Relaxed point defects in Ba2La3Si3O12F (P63/m)

Each is one defect in a periodic cell, named by the atoms that it adds and removes. Nearby atoms may have rearranged, and its site needn't be the most stable one. Unless it was free, the lattice is the bulk crystal's, which may come from another functional.

F in place of one Si atom (Ba8F5La12O48Si11, charge +3), loosely relaxed in r2SCAN:
84
Lattice="4.9683 -8.6054 0 -4.9683 -8.6054 0 0 0 -14.7902" pbc="T T T"
O 2.143 -9.281 -14.257
O -2.907 -10.676 -14.246
O 0.656 -14.195 -14.098
O -0.5 -13.375 -13.608
F 1.634 -3.254 -13.452
O -1.875 -6.142 -13.07
La -1.188 -2.117 -13.073
Si 1.283 -8.73 -12.961
O 1.201 -7.106 -12.996
O 2.057 -12.298 -12.882
O -0.189 -9.408 -12.901
F -4.822 -8.645 -12.942
La -2.356 -8.516 -12.889
La 3.601 -6.773 -12.886
Si 1.769 -13.885 -12.805
O 2.257 -9.171 -11.722
O 0.884 -14.391 -11.55
Ba 0.048 -11.663 -11.23
O 0.101 -3.08 -11.167
Ba 0.047 -5.801 -11.051
O -2.27 -10.33 -10.876
O -2.017 -7.616 -10.631
O 2.819 -6.403 -10.608
O -1.184 -2.588 -10.585
O -1.418 -10.019 -9.681
Si -1.325 -8.333 -9.369
F -0.004 -0.009 -9.377
O -0.635 -13.251 -9.264
O 1.722 -11.091 -9.263
O -1.947 -4.914 -9.305
La 1.112 -15.01 -9.207
La 2.49 -8.682 -9.232
O 0.23 -7.941 -9.227
Si 2.944 -5.474 -9.245
Si -1.88 -3.319 -9.181
O 1.643 -4.5 -9.137
La 1.191 -2.173 -9.058
O -2.211 -8.037 -8.053
O 2.954 -6.571 -8.021
O -0.894 -2.853 -7.982
Ba -0.047 -11.484 -7.356
Ba 0.003 -5.787 -7.398
O 0.765 -14.35 -6.885
O -2.797 -10.752 -6.879
O 2.097 -9.371 -6.872
F 0.009 -0.049 -5.653
Si 1.697 -13.948 -5.592
O 1.91 -12.328 -5.574
Si -2.977 -11.757 -5.577
O -0.256 -9.367 -5.569
Si 1.269 -8.778 -5.578
O 1.292 -7.158 -5.567
La 3.659 -6.497 -5.564
O -1.879 -6.17 -5.61
O 0.566 -3.91 -5.625
O -1.709 -12.778 -5.539
La -2.466 -8.566 -5.54
La -1.248 -2.221 -5.509
O 0.789 -14.412 -4.3
O -2.924 -10.723 -4.3
O 2.106 -9.356 -4.281
Ba -0.004 -11.5 -3.736
Ba -0.007 -5.748 -3.719
O -2.144 -7.844 -3.154
O 2.969 -6.513 -3.134
O -0.773 -2.933 -3.149
La 1.154 -15.035 -1.991
La -3.684 -10.789 -1.981
O 1.917 -11.047 -1.871
O -1.355 -10.059 -1.9
La 2.457 -8.629 -1.924
Si -1.332 -8.438 -1.852
O 1.727 -4.498 -1.863
F -0.019 -0.053 -1.878
O -0.537 -13.297 -1.824
O 0.194 -7.846 -1.826
Si 3.022 -5.497 -1.828
O -1.99 -4.939 -1.848
Si -1.704 -3.331 -1.849
O -2.181 -7.922 -0.533
O 2.905 -6.535 -0.549
O -0.763 -2.964 -0.531
Ba 0.061 -11.262 -0.106
Ba 0.034 -5.757 -0.125

F in place of one Si atom (Ba8F5La12O48Si11, charge -1, atomic moments summing to 1.6 μB), loosely relaxed in r2SCAN:
84
Lattice="4.9683 -8.6054 0 -4.9683 -8.6054 0 0 0 -14.7902" pbc="T T T"
Ba -0.156 -11.5 -14.704
O -2.762 -10.348 -14.515
O 0.937 -14.469 -14.251
O 2.079 -9.317 -14.243
La -1.272 -14.994 -12.944
Si 1.779 -13.922 -12.944
O -1.386 -12.919 -12.942
O 1.889 -12.297 -12.945
La 3.677 -10.735 -12.943
O -0.262 -9.304 -12.944
F -4.927 -8.657 -12.93
Si 1.258 -8.728 -12.943
La -2.467 -8.452 -12.943
O 1.286 -7.113 -12.944
O -1.736 -6.056 -12.943
O -0.113 -4.199 -12.939
F 1.028 -3.233 -12.932
O 0.937 -14.466 -11.636
O 2.076 -9.318 -11.642
O -2.759 -10.344 -11.366
Ba -0.154 -11.498 -11.181
Ba 0.081 -5.853 -10.995
O -2 -7.802 -10.498
O 2.889 -6.556 -10.467
O -0.774 -2.735 -10.489
La 1.245 -14.989 -9.282
O 1.839 -11.101 -9.261
O -1.889 -4.892 -9.266
O -0.566 -13.322 -9.235
La -3.694 -10.753 -9.152
O -1.311 -10.064 -9.197
La 2.496 -8.706 -9.244
Si -1.25 -8.45 -9.192
Si 2.996 -5.517 -9.201
O 1.726 -4.482 -9.201
Si -1.71 -3.271 -9.249
F -4.936 -8.574 -9.126
O 0.291 -7.91 -9.139
O -2.091 -7.846 -7.915
O 2.894 -6.503 -7.891
O -0.827 -2.863 -7.913
Ba 0.019 -11.49 -7.382
Ba 0.018 -5.743 -7.411
O 0.802 -14.36 -6.843
O -2.885 -10.703 -6.828
O 2.123 -9.372 -6.835
Si 1.714 -13.929 -5.548
O -1.681 -12.734 -5.547
O 1.943 -12.31 -5.548
Si -2.963 -11.725 -5.547
O -0.237 -9.389 -5.548
Si 1.284 -8.786 -5.548
F -4.949 -8.615 -5.545
La -2.446 -8.534 -5.549
O 1.277 -7.169 -5.549
La 3.679 -6.474 -5.55
O -1.845 -6.122 -5.548
O 0.607 -3.932 -5.547
La -1.201 -2.207 -5.548
O 0.802 -14.359 -4.254
O -2.884 -10.701 -4.267
O 2.121 -9.372 -4.259
Ba 0.02 -11.488 -3.713
Ba 0.019 -5.744 -3.686
O -2.09 -7.847 -3.181
O 2.893 -6.503 -3.206
O -0.826 -2.86 -3.182
F -4.937 -8.573 -1.972
O 0.29 -7.908 -1.956
O -0.566 -13.322 -1.864
La -3.693 -10.75 -1.942
O -1.31 -10.063 -1.895
La 2.495 -8.704 -1.851
Si -1.249 -8.45 -1.902
Si 2.996 -5.516 -1.897
O 1.727 -4.48 -1.897
La 1.246 -14.99 -1.819
O 1.841 -11.1 -1.834
O -1.889 -4.892 -1.833
Si -1.709 -3.27 -1.847
O -2.002 -7.802 -0.598
O 2.888 -6.552 -0.63
O -0.771 -2.739 -0.606
Ba 0.081 -5.846 -0.1

F in place of one Si atom (Ba8F5La12O48Si11, charge -3), loosely relaxed in r2SCAN:
84
Lattice="4.9683 -8.6054 0 -4.9683 -8.6054 0 0 0 -14.7902" pbc="T T T"
Ba -0.292 -11.499 -14.698
O -2.79 -10.283 -14.589
O 2.046 -9.36 -14.258
O 0.877 -14.546 -14.218
O -1.133 -4.923 -13.053
F 0.705 -3.648 -13.124
O -1.423 -13.116 -12.995
O 1.163 -7.188 -12.954
La 3.598 -6.58 -12.952
La -1.24 -2.4 -12.965
F -0.1 -0.187 -13.043
O -0.251 -9.455 -12.865
La -2.589 -8.801 -12.929
Si 1.238 -8.816 -12.931
Si 1.445 -13.92 -12.836
O 1.576 -12.308 -12.826
O -2.017 -6.005 -12.586
O 2.159 -9.29 -11.656
O 0.664 -14.579 -11.574
O -2.904 -10.384 -11.342
Ba -0.417 -11.561 -11.162
Ba 0.246 -5.572 -11.072
O -0.762 -2.844 -10.537
O -2.067 -7.784 -10.415
O 2.858 -6.517 -10.438
O 1.844 -11.107 -9.31
La -3.622 -10.619 -9.318
La 2.449 -8.694 -9.298
Si -1.701 -3.27 -9.263
O -0.516 -13.353 -9.161
Si -1.19 -8.36 -9.174
O 0.317 -7.722 -9.211
La -3.674 -6.404 -9.247
Si 3.026 -5.506 -9.157
O -1.867 -4.894 -9.236
O 1.817 -4.406 -9.162
F -0.029 -17.132 -9.116
O -1.142 -9.968 -9.118
O 2.893 -6.497 -7.859
O -0.831 -2.813 -7.942
O -1.983 -7.775 -7.847
Ba 0.055 -11.47 -7.377
Ba 0.059 -5.668 -7.429
O 2.125 -9.35 -6.854
O 0.85 -14.363 -6.815
O -2.802 -10.639 -6.83
O -1.657 -12.723 -5.561
Si -2.905 -11.661 -5.556
F -4.903 -8.595 -5.558
O 1.298 -7.141 -5.554
O 0.652 -3.851 -5.569
La -1.166 -2.173 -5.572
Si 1.763 -13.905 -5.53
O 1.965 -12.282 -5.546
O -0.188 -9.381 -5.523
Si 1.319 -8.757 -5.549
La -2.381 -8.506 -5.527
La 3.725 -6.466 -5.547
O -1.777 -6.056 -5.53
O -2.791 -10.665 -4.261
O 2.182 -9.329 -4.274
O 0.856 -14.352 -4.241
Ba 0.034 -11.486 -3.718
Ba 0.104 -5.648 -3.692
O -1.988 -7.774 -3.192
O 2.957 -6.48 -3.243
O -0.81 -2.815 -3.223
O -1.107 -9.952 -1.961
F -4.907 -8.506 -1.973
O 0.413 -7.76 -1.997
O -0.456 -13.355 -1.873
O 1.855 -11.12 -1.857
Si -1.114 -8.343 -1.909
Si 3.091 -5.516 -1.925
O -1.798 -4.87 -1.866
O 1.878 -4.42 -1.925
Si -1.67 -3.246 -1.892
La -3.577 -10.629 -1.773
La 2.531 -8.73 -1.822
La -3.6 -6.381 -1.776
O 2.933 -6.563 -0.67
O -1.845 -7.664 -0.617
O -0.769 -2.712 -0.636
Ba 0.292 -5.678 -0.121

F in place of one Si atom (Ba8F5La12O48Si11, charge +2, atomic moments summing to 0.8 μB), loosely relaxed in r2SCAN:
84
Lattice="4.9683 -8.6054 0 -4.9683 -8.6054 0 0 0 -14.7902" pbc="T T T"
O -3.407 -10.405 -14.19
O 2.239 -9.299 -14.23
O 0.626 -14.16 -14.063
O -0.519 -13.331 -13.559
F 0.657 -4.078 -13.171
O -1.93 -6.22 -13.115
La -0.928 -2.195 -13.138
O -0.191 -9.473 -13.025
Si 1.29 -8.79 -12.975
O 1.178 -7.166 -13.022
O 2.174 -12.306 -12.914
La -2.34 -8.558 -12.882
La 3.539 -6.74 -12.905
Si 1.794 -13.87 -12.81
F -4.854 -8.54 -12.712
O 2.123 -9.212 -11.645
O 0.932 -14.289 -11.515
Ba 0.178 -11.58 -11.226
Ba 0.079 -5.649 -11.129
O 0.091 -2.887 -10.991
O -2.205 -10.34 -10.851
O -2 -7.602 -10.638
O 2.82 -6.365 -10.616
O -1.215 -2.422 -10.467
O -1.35 -9.998 -9.669
Si -1.297 -8.304 -9.376
F 0.003 -17.158 -9.297
O -0.599 -13.223 -9.286
La 2.488 -8.648 -9.279
Si 2.969 -5.428 -9.26
O -1.914 -4.854 -9.314
La 1.149 -14.977 -9.231
O 0.243 -7.888 -9.208
O 1.731 -11.071 -9.145
O 1.69 -4.429 -9.145
Si -1.848 -3.264 -9.119
La -3.73 -10.687 -8.998
O -2.206 -8.047 -8.063
O 2.961 -6.521 -8.031
O -0.836 -2.866 -7.918
Ba 0.038 -5.74 -7.448
Ba -0.069 -11.496 -7.347
O 0.78 -14.332 -6.904
O 2.143 -9.339 -6.88
O -2.754 -10.756 -6.832
F -4.919 -8.67 -5.658
Si 1.712 -13.953 -5.606
O 1.907 -12.332 -5.562
O -0.223 -9.367 -5.584
Si 1.296 -8.764 -5.599
O 1.295 -7.143 -5.597
La 3.673 -6.534 -5.597
O -1.853 -6.158 -5.633
O 0.588 -3.918 -5.609
O -1.702 -12.813 -5.526
Si -2.957 -11.772 -5.544
La -2.435 -8.564 -5.543
La -1.233 -2.22 -5.522
O 0.805 -14.463 -4.329
O -2.879 -10.735 -4.274
O 2.144 -9.319 -4.301
Ba -0.037 -11.498 -3.766
Ba 0.024 -5.774 -3.728
O -2.118 -7.902 -3.184
O 2.968 -6.519 -3.159
O -0.748 -2.981 -3.229
La 1.163 -15.08 -2.019
O 1.921 -11.04 -1.99
Si -1.715 -3.344 -1.954
F -0.018 -0.079 -1.961
O -0.513 -13.316 -1.855
O -1.355 -10.116 -1.851
La 2.466 -8.627 -1.926
Si -1.332 -8.494 -1.862
Si 3.042 -5.509 -1.85
O -2.036 -4.944 -1.932
O 1.753 -4.508 -1.87
La 1.277 -2.214 -1.948
O 0.201 -7.923 -1.844
O -2.21 -7.924 -0.588
O 2.95 -6.55 -0.573
O -0.799 -2.958 -0.649
Ba 0.189 -11.317 -0.119
Ba -0.017 -5.781 -0.146

F in place of one Si atom (Ba8F5La12O48Si11, charge -2, atomic moments summing to 0.8 μB), loosely relaxed in r2SCAN:
84
Lattice="4.9683 -8.6054 0 -4.9683 -8.6054 0 0 0 -14.7902" pbc="T T T"
Ba -0.196 -11.556 -14.688
O -2.732 -10.406 -14.511
O 2.04 -9.369 -14.252
O 0.913 -14.464 -14.222
F 0.762 -3.502 -13.295
O -1.061 -4.832 -13.058
F -0.019 -0.154 -13.129
O -1.412 -13.101 -12.97
O 1.182 -7.17 -12.954
La 3.621 -6.566 -12.952
La -1.224 -2.342 -12.97
Si 1.243 -8.798 -12.928
Si 1.496 -13.883 -12.824
O 1.61 -12.274 -12.771
O -0.256 -9.428 -12.847
La -2.542 -8.653 -12.749
O -1.938 -5.925 -12.6
O 2.185 -9.263 -11.662
O 0.733 -14.614 -11.591
O -2.931 -10.322 -11.372
Ba -0.424 -11.546 -11.152
Ba 0.294 -5.541 -11.073
O -0.744 -2.829 -10.546
O -2.041 -7.765 -10.425
O 2.88 -6.507 -10.445
O 1.852 -11.099 -9.327
La -3.624 -10.622 -9.303
La 2.466 -8.688 -9.297
O -1.846 -4.886 -9.253
Si -1.692 -3.261 -9.278
O -0.493 -13.351 -9.172
Si -1.173 -8.356 -9.177
O 0.332 -7.723 -9.224
La -3.663 -6.379 -9.232
Si 3.044 -5.498 -9.161
O 1.843 -4.388 -9.174
F -0.004 -17.123 -9.138
O -1.155 -9.964 -9.125
O -0.82 -2.799 -7.956
O -1.981 -7.768 -7.862
O 2.897 -6.487 -7.865
Ba 0.067 -11.464 -7.391
Ba 0.062 -5.675 -7.434
O 2.105 -9.365 -6.857
O 0.849 -14.376 -6.812
O -2.834 -10.635 -6.828
O -1.654 -12.709 -5.568
Si -2.923 -11.676 -5.569
O 1.3 -7.151 -5.563
La 3.715 -6.459 -5.551
O 0.642 -3.878 -5.564
La -1.178 -2.182 -5.596
Si 1.755 -13.912 -5.524
O 1.958 -12.289 -5.541
O -0.207 -9.375 -5.518
Si 1.309 -8.766 -5.549
F -4.919 -8.598 -5.544
La -2.401 -8.499 -5.537
O -1.789 -6.075 -5.523
O -2.824 -10.681 -4.264
O 2.166 -9.344 -4.271
O 0.845 -14.35 -4.235
Ba 0.018 -11.468 -3.694
Ba 0.082 -5.724 -3.694
O 2.927 -6.497 -3.239
O -0.802 -2.846 -3.229
O -2.043 -7.837 -3.144
F -4.916 -8.55 -1.979
O -0.479 -13.358 -1.882
O 1.849 -11.132 -1.869
La -3.66 -10.707 -1.941
O -1.262 -10.032 -1.854
O 0.336 -7.864 -1.94
Si 3.073 -5.522 -1.931
O -1.81 -4.891 -1.862
O 1.847 -4.431 -1.944
Si -1.683 -3.267 -1.899
La 2.51 -8.734 -1.808
Si -1.201 -8.414 -1.846
La -3.635 -6.395 -1.771
O 2.921 -6.558 -0.666
O -0.761 -2.706 -0.668
O -1.947 -7.767 -0.543
Ba 0.285 -5.708 -0.127

O in place of one F atom (Ba8F3La12O49Si12, charge -1), relaxed in r2SCAN:
84
Lattice="4.9683 -8.6054 0 -4.9683 -8.6054 0 0 0 -14.7902" pbc="T T T"
Ba -0.001 -11.478 -14.749
O -2.875 -10.762 -14.25
O 0.817 -14.33 -14.248
O 2.06 -9.347 -14.247
Si 1.731 -13.894 -12.944
O -1.678 -12.775 -12.942
O 1.962 -12.282 -12.945
Si -2.957 -11.768 -12.944
O -0.285 -9.374 -12.944
Si 1.228 -8.771 -12.944
La -2.615 -8.548 -12.946
O 1.27 -7.152 -12.943
La 3.737 -6.601 -12.943
O -1.855 -6.134 -12.944
O 0.59 -3.938 -12.942
La -1.122 -2.074 -12.945
O -0.002 -0.003 -12.941
O 0.819 -14.325 -11.639
O -2.874 -10.761 -11.639
O 2.057 -9.347 -11.639
Ba 0 -11.478 -11.139
Ba 0.001 -5.744 -11.09
O -2.146 -7.872 -10.51
O 2.919 -6.537 -10.508
O -0.772 -2.816 -10.509
La 1.201 -15.008 -9.274
La -3.656 -10.754 -9.273
La 2.456 -8.674 -9.272
O 0.239 -7.84 -9.252
O -1.934 -4.899 -9.252
O 1.697 -4.487 -9.254
O -0.589 -13.291 -9.233
O 1.863 -11.08 -9.233
O -1.277 -10.063 -9.233
Si -1.282 -8.444 -9.236
Si 2.981 -5.5 -9.236
Si -1.7 -3.28 -9.236
F 0 -0.004 -9.133
O -2.091 -7.855 -7.93
O 2.874 -6.494 -7.927
O -0.785 -2.873 -7.929
Ba 0 -11.479 -7.373
Ba 0.002 -5.742 -7.431
O 0.783 -14.367 -6.842
O -2.892 -10.713 -6.843
O 2.111 -9.356 -6.842
La -2.459 -8.547 -5.55
La 3.659 -6.466 -5.551
La -1.2 -2.208 -5.55
Si 1.702 -13.936 -5.549
O -1.694 -12.736 -5.547
O 1.939 -12.317 -5.55
Si -2.979 -11.723 -5.548
O -0.243 -9.379 -5.549
Si 1.278 -8.775 -5.549
O 1.272 -7.157 -5.549
O -1.861 -6.135 -5.549
O 0.591 -3.934 -5.549
F -0.001 -0.003 -5.543
O 0.783 -14.365 -4.254
O -2.894 -10.711 -4.255
O 2.11 -9.356 -4.255
Ba 0.001 -11.477 -3.722
Ba 0 -5.742 -3.668
O -2.091 -7.856 -3.169
O 2.876 -6.495 -3.17
O -0.786 -2.875 -3.171
F 0.001 -0.007 -1.963
O -0.589 -13.292 -1.865
O 1.865 -11.079 -1.864
O -1.278 -10.064 -1.866
Si -1.282 -8.445 -1.862
Si 2.981 -5.501 -1.862
Si -1.7 -3.28 -1.862
La 1.199 -15.012 -1.825
La -3.658 -10.755 -1.827
La 2.459 -8.672 -1.826
O 0.239 -7.841 -1.847
O -1.936 -4.899 -1.846
O 1.697 -4.488 -1.848
O -2.148 -7.873 -0.59
O 2.917 -6.535 -0.588
O -0.769 -2.818 -0.59
Ba 0.001 -5.743 -0.007

O in place of one Ba atom (Ba7F4La12O49Si12, charge -2), relaxed in r2SCAN:
84
Lattice="4.9683 -8.6054 0 -4.9683 -8.6054 0 0 0 -14.7902" pbc="T T T"
O 0.923 -14.538 -14.22
O -3.337 -10.669 -14.167
O 2.392 -9.17 -14.205
O -0.702 -10.039 -13.406
O -0.137 -8.685 -13.199
La -1.177 -14.914 -13.04
Si 1.815 -13.957 -12.968
O -1.788 -12.697 -12.983
O 2.118 -12.371 -12.972
La -2.55 -8.594 -13.029
Si 1.512 -8.609 -12.978
La -1.134 -2.231 -13.022
Si -3.087 -11.737 -12.94
O 1.538 -7.001 -12.876
O -1.788 -6.218 -12.922
O 0.523 -4.033 -12.903
F 4.915 -8.549 -12.706
O 0.858 -14.291 -11.658
O 1.994 -9.405 -11.655
O -3.013 -10.752 -11.623
Ba 0.059 -11.508 -11.332
Ba 0.004 -5.805 -11.071
O -2.119 -7.897 -10.544
O 3.001 -6.585 -10.506
O -0.777 -2.851 -10.524
La 1.197 -15.033 -9.298
O -0.568 -13.293 -9.277
O 1.86 -11.102 -9.27
La -3.649 -10.793 -9.29
O -1.258 -10.113 -9.309
La 2.474 -8.71 -9.267
Si -1.274 -8.496 -9.27
O 0.251 -7.891 -9.254
Si 3.016 -5.525 -9.256
O -1.941 -4.926 -9.257
O 1.713 -4.535 -9.286
Si -1.706 -3.305 -9.252
F 0.015 -0.039 -9.166
O -2.091 -7.919 -7.962
O 2.901 -6.502 -7.932
O -0.797 -2.899 -7.94
Ba 0.009 -5.772 -7.458
Ba 0 -11.501 -7.387
O 0.788 -14.355 -6.892
O -2.84 -10.768 -6.886
O 2.089 -9.4 -6.88
Si 1.7 -13.957 -5.581
Si -2.965 -11.746 -5.567
Si 1.283 -8.813 -5.572
O 1.267 -7.193 -5.59
O -1.858 -6.15 -5.602
O 0.614 -3.976 -5.592
F -0.002 -0.029 -5.627
O -1.674 -12.748 -5.507
O 1.933 -12.339 -5.531
O -0.236 -9.417 -5.532
La -2.454 -8.573 -5.546
La 3.658 -6.485 -5.542
La -1.189 -2.25 -5.531
O 0.785 -14.448 -4.311
O -2.957 -10.698 -4.307
O 2.157 -9.369 -4.299
Ba -0.002 -5.783 -3.679
Ba 0.004 -11.492 -3.554
O -2.072 -7.826 -3.198
O 2.819 -6.552 -3.19
O -0.748 -2.942 -3.177
O -0.567 -13.408 -1.93
O 1.937 -11.041 -1.898
O -1.411 -10.079 -1.922
Si -1.313 -8.481 -1.881
O 0.22 -7.905 -1.86
Si 2.981 -5.541 -1.891
O -1.94 -4.94 -1.893
O 1.694 -4.532 -1.874
Si -1.696 -3.323 -1.875
F -0.006 -0.041 -1.917
La 1.198 -15.006 -1.841
La -3.65 -10.814 -1.807
La 2.436 -8.719 -1.839
O -2.161 -7.878 -0.61
O 2.902 -6.545 -0.597
O -0.77 -2.943 -0.58
Ba 0.013 -5.826 -0.023

O in place of one Ba atom (Ba7F4La12O49Si12, charge -1, atomic moments summing to 0.9 μB), loosely relaxed in r2SCAN:
84
Lattice="4.9683 -8.6054 0 -4.9683 -8.6054 0 0 0 -14.7902" pbc="T T T"
O 0.919 -14.65 -14.175
O -3.359 -10.588 -14.166
O 2.384 -9.225 -14.236
O -0.652 -10.105 -13.564
O -0.177 -8.857 -13.312
La -1.231 -14.865 -13.04
Si 1.8 -13.969 -12.959
O -1.75 -12.622 -13.042
O 2.073 -12.382 -13.008
Si -3.055 -11.667 -12.959
Si 1.54 -8.655 -13.011
La -2.714 -8.494 -13.018
La -1.153 -2.275 -13.042
O 1.437 -7.069 -12.915
O -1.784 -6.209 -12.91
O 0.58 -3.995 -12.892
F 4.817 -8.548 -12.686
O -2.924 -10.672 -11.652
O 1.909 -9.452 -11.672
O 0.851 -14.309 -11.648
Ba 0.059 -11.551 -11.28
Ba 0.013 -5.773 -11.067
O -2.102 -7.908 -10.581
O 2.937 -6.544 -10.552
O -0.767 -2.853 -10.545
La 1.216 -15.032 -9.263
O -0.56 -13.307 -9.287
O 1.874 -11.099 -9.278
La -3.636 -10.772 -9.264
O -1.24 -10.11 -9.311
La 2.463 -8.699 -9.253
Si -1.266 -8.492 -9.288
O 0.251 -7.871 -9.264
Si 3.009 -5.519 -9.271
O -1.927 -4.922 -9.263
O 1.726 -4.502 -9.274
Si -1.69 -3.301 -9.261
F 0.007 -0.028 -9.209
O -2.106 -7.924 -7.989
O 2.912 -6.519 -7.964
O -0.776 -2.883 -7.957
Ba 0.011 -11.503 -7.374
Ba 0.018 -5.759 -7.435
O 0.798 -14.362 -6.88
O -2.838 -10.76 -6.868
O 2.091 -9.396 -6.884
Si 1.709 -13.963 -5.566
Si -2.951 -11.749 -5.556
Si 1.286 -8.809 -5.573
O 1.281 -7.189 -5.588
O -1.853 -6.167 -5.587
O 0.618 -3.963 -5.574
F 0.008 -0.036 -5.623
O -1.665 -12.757 -5.511
O 1.94 -12.346 -5.516
O -0.23 -9.415 -5.522
La -2.441 -8.582 -5.538
La 3.665 -6.484 -5.542
La -1.19 -2.254 -5.536
O 0.793 -14.459 -4.297
O -2.916 -10.711 -4.283
O 2.164 -9.36 -4.299
Ba 0.007 -5.784 -3.69
Ba 0.001 -11.499 -3.517
O -2.085 -7.871 -3.156
O 2.84 -6.545 -3.175
O -0.745 -2.925 -3.173
O -0.555 -13.419 -1.882
O 1.948 -11.028 -1.884
La 2.449 -8.708 -1.874
Si 2.983 -5.536 -1.871
O -1.944 -4.941 -1.902
O 1.701 -4.52 -1.867
Si -1.695 -3.323 -1.878
F -0.005 -0.038 -1.887
La 1.199 -15.018 -1.846
La -3.655 -10.8 -1.826
O -1.38 -10.082 -1.821
Si -1.302 -8.478 -1.834
O 0.226 -7.885 -1.824
O -2.14 -7.872 -0.554
O 2.87 -6.534 -0.571
O -0.759 -2.982 -0.574
Ba -0.008 -5.77 -0.031

O in place of one Ba atom (Ba7F4La12O49Si12, charge +1, atomic moments summing to 0.9 μB), loosely relaxed in r2SCAN:
84
Lattice="4.9683 -8.6054 0 -4.9683 -8.6054 0 0 0 -14.7902" pbc="T T T"
O -3.263 -10.537 -14.279
O 0.791 -14.678 -14.223
O 2.32 -9.183 -14.176
O -1.664 -12.69 -13.72
Si -3.017 -11.678 -13.174
O 1.974 -12.417 -13.054
Si 1.665 -14.006 -12.991
O -0.217 -9.337 -13.036
La -2.411 -8.572 -12.991
O 0.706 -4.055 -13.005
La -1.243 -2.276 -13.014
Si 1.293 -8.775 -12.947
O 1.292 -7.151 -12.872
La 3.685 -6.697 -12.917
O -1.892 -6.209 -12.91
F 0.032 -0.097 -12.639
O -2.594 -10.954 -11.794
O 0.707 -14.327 -11.687
O 2.091 -9.402 -11.649
Ba 0.069 -11.485 -11.307
Ba -0.005 -5.736 -11.069
O -2.129 -7.885 -10.562
O 2.936 -6.482 -10.561
O -0.743 -2.908 -10.594
La 1.206 -15 -9.269
O -0.555 -13.256 -9.28
O 1.899 -11.056 -9.295
La -3.613 -10.771 -9.313
O -1.261 -10.074 -9.309
F -4.94 -8.619 -9.263
Si -1.262 -8.454 -9.286
O 0.257 -7.846 -9.276
Si 3.018 -5.472 -9.257
O 1.715 -4.485 -9.252
Si -1.674 -3.278 -9.28
La 2.484 -8.669 -9.245
O -1.932 -4.895 -9.234
O -2.076 -7.871 -7.975
O 2.941 -6.481 -7.957
O -0.748 -2.812 -7.999
Ba 0.031 -11.425 -7.404
Ba 0.045 -5.758 -7.427
O -2.867 -10.706 -6.893
O 0.776 -14.321 -6.832
O 2.12 -9.29 -6.817
Si 1.726 -13.863 -5.568
O 1.983 -12.252 -5.595
Si -2.969 -11.694 -5.58
La -2.436 -8.531 -5.612
O -1.868 -6.118 -5.593
O 0.603 -3.911 -5.577
La -1.173 -2.16 -5.581
F 0.032 -17.145 -5.535
La -1.242 -14.994 -5.536
O -1.667 -12.676 -5.517
O -0.2 -9.324 -5.467
Si 1.326 -8.727 -5.487
O 1.366 -7.099 -5.435
O -2.958 -10.658 -4.301
O 0.832 -14.22 -4.233
O 2.184 -9.323 -4.217
Ba -0.108 -5.683 -3.702
Ba 0.024 -11.462 -3.616
O -2.165 -7.798 -3.176
O -0.826 -2.925 -3.153
O 3.47 -6.24 -2.887
O -1.42 -10.032 -1.965
O 0.224 -7.856 -1.95
La 1.148 -15.051 -1.87
Si -1.31 -8.422 -1.908
O -2.043 -4.92 -1.858
O 1.618 -4.515 -1.86
La 1.23 -2.141 -1.89
O 1.87 -11.021 -1.841
La 2.415 -8.728 -1.779
F 4.92 -8.642 -1.777
Si -1.759 -3.314 -1.84
Si 2.888 -5.459 -1.61
O -0.756 -13.045 -1.133
O -2.099 -7.825 -0.602
O -0.807 -2.928 -0.565
O 2.683 -6.53 -0.43
O -0.968 -12.089 -0.091
Ba -0.098 -5.826 -0.016

O in place of one La atom (Ba8F4La11O49Si12, charge +1, atomic moments summing to 1.7 μB), loosely relaxed in r2SCAN:
84
Lattice="4.9683 -8.6054 0 -4.9683 -8.6054 0 0 0 -14.7902" pbc="T T T"
Ba -0.039 -11.607 -14.786
O 0.81 -14.391 -14.251
O -2.904 -10.896 -14.303
O 2.165 -9.326 -14.264
O -0.347 -9.059 -13.817
O -1.488 -8.213 -13.807
Si 1.244 -8.658 -13.116
O 1.299 -7.071 -12.998
O -1.742 -5.735 -12.989
Si 1.658 -13.923 -12.939
O -1.696 -12.803 -12.937
O 1.833 -12.287 -12.936
Si -2.962 -11.772 -12.936
La 3.723 -6.525 -12.92
O 0.578 -3.929 -12.881
La -1.227 -2.248 -12.918
F 4.443 -8.705 -12.377
O 0.79 -14.38 -11.653
O 1.511 -9.42 -11.729
O -2.845 -10.842 -11.606
Ba -0.109 -11.47 -11.086
Ba -0.013 -5.836 -11.024
O 2.872 -6.534 -10.532
O -0.835 -2.818 -10.546
O -2.026 -7.713 -10.383
La 1.217 -15.038 -9.26
O 1.838 -11.061 -9.258
O 1.694 -4.48 -9.255
O -0.587 -13.303 -9.249
La -3.692 -10.736 -9.229
O -1.321 -10.046 -9.195
La 2.447 -8.678 -9.236
Si 2.976 -5.503 -9.248
O -1.95 -4.89 -9.217
Si -1.732 -3.277 -9.243
F 4.956 -8.617 -9.092
Si -1.259 -8.428 -9.135
O 0.279 -7.874 -9.079
O -0.799 -2.835 -7.957
O 2.889 -6.506 -7.947
O -2.098 -7.885 -7.828
Ba 0.011 -11.498 -7.373
Ba -0.001 -5.717 -7.387
O 0.81 -14.393 -6.815
O -2.921 -10.707 -6.817
O 2.126 -9.353 -6.837
La -2.455 -8.563 -5.551
La 3.677 -6.469 -5.584
La -1.193 -2.199 -5.568
Si 1.727 -13.952 -5.525
O -1.695 -12.74 -5.543
O 1.98 -12.337 -5.548
Si -2.973 -11.723 -5.525
O -0.235 -9.371 -5.523
Si 1.287 -8.771 -5.547
F -4.955 -8.61 -5.452
O 1.298 -7.154 -5.533
O -1.852 -6.18 -5.476
O 0.586 -3.914 -5.501
O 2.119 -9.373 -4.254
O 0.801 -14.352 -4.223
O -2.853 -10.712 -4.226
Ba 0.05 -11.486 -3.747
Ba 0.028 -5.747 -3.678
O 2.957 -6.548 -3.166
O -0.789 -2.802 -3.103
O -2.114 -7.851 -2.897
La 1.176 -14.952 -1.865
O -0.566 -13.294 -1.891
La -3.656 -10.766 -1.878
La 2.576 -8.715 -1.904
O 0.362 -7.878 -1.859
Si 3.012 -5.525 -1.886
O 1.741 -4.497 -1.904
O 1.859 -11.101 -1.81
O -1.223 -10.11 -1.81
F -4.872 -8.593 -1.786
Si -1.105 -8.525 -1.831
O -1.917 -4.917 -1.848
Si -1.701 -3.295 -1.821
O 2.952 -6.52 -0.583
O -0.768 -2.883 -0.527
O -1.855 -7.868 -0.38
Ba 0.126 -5.627 -0.048
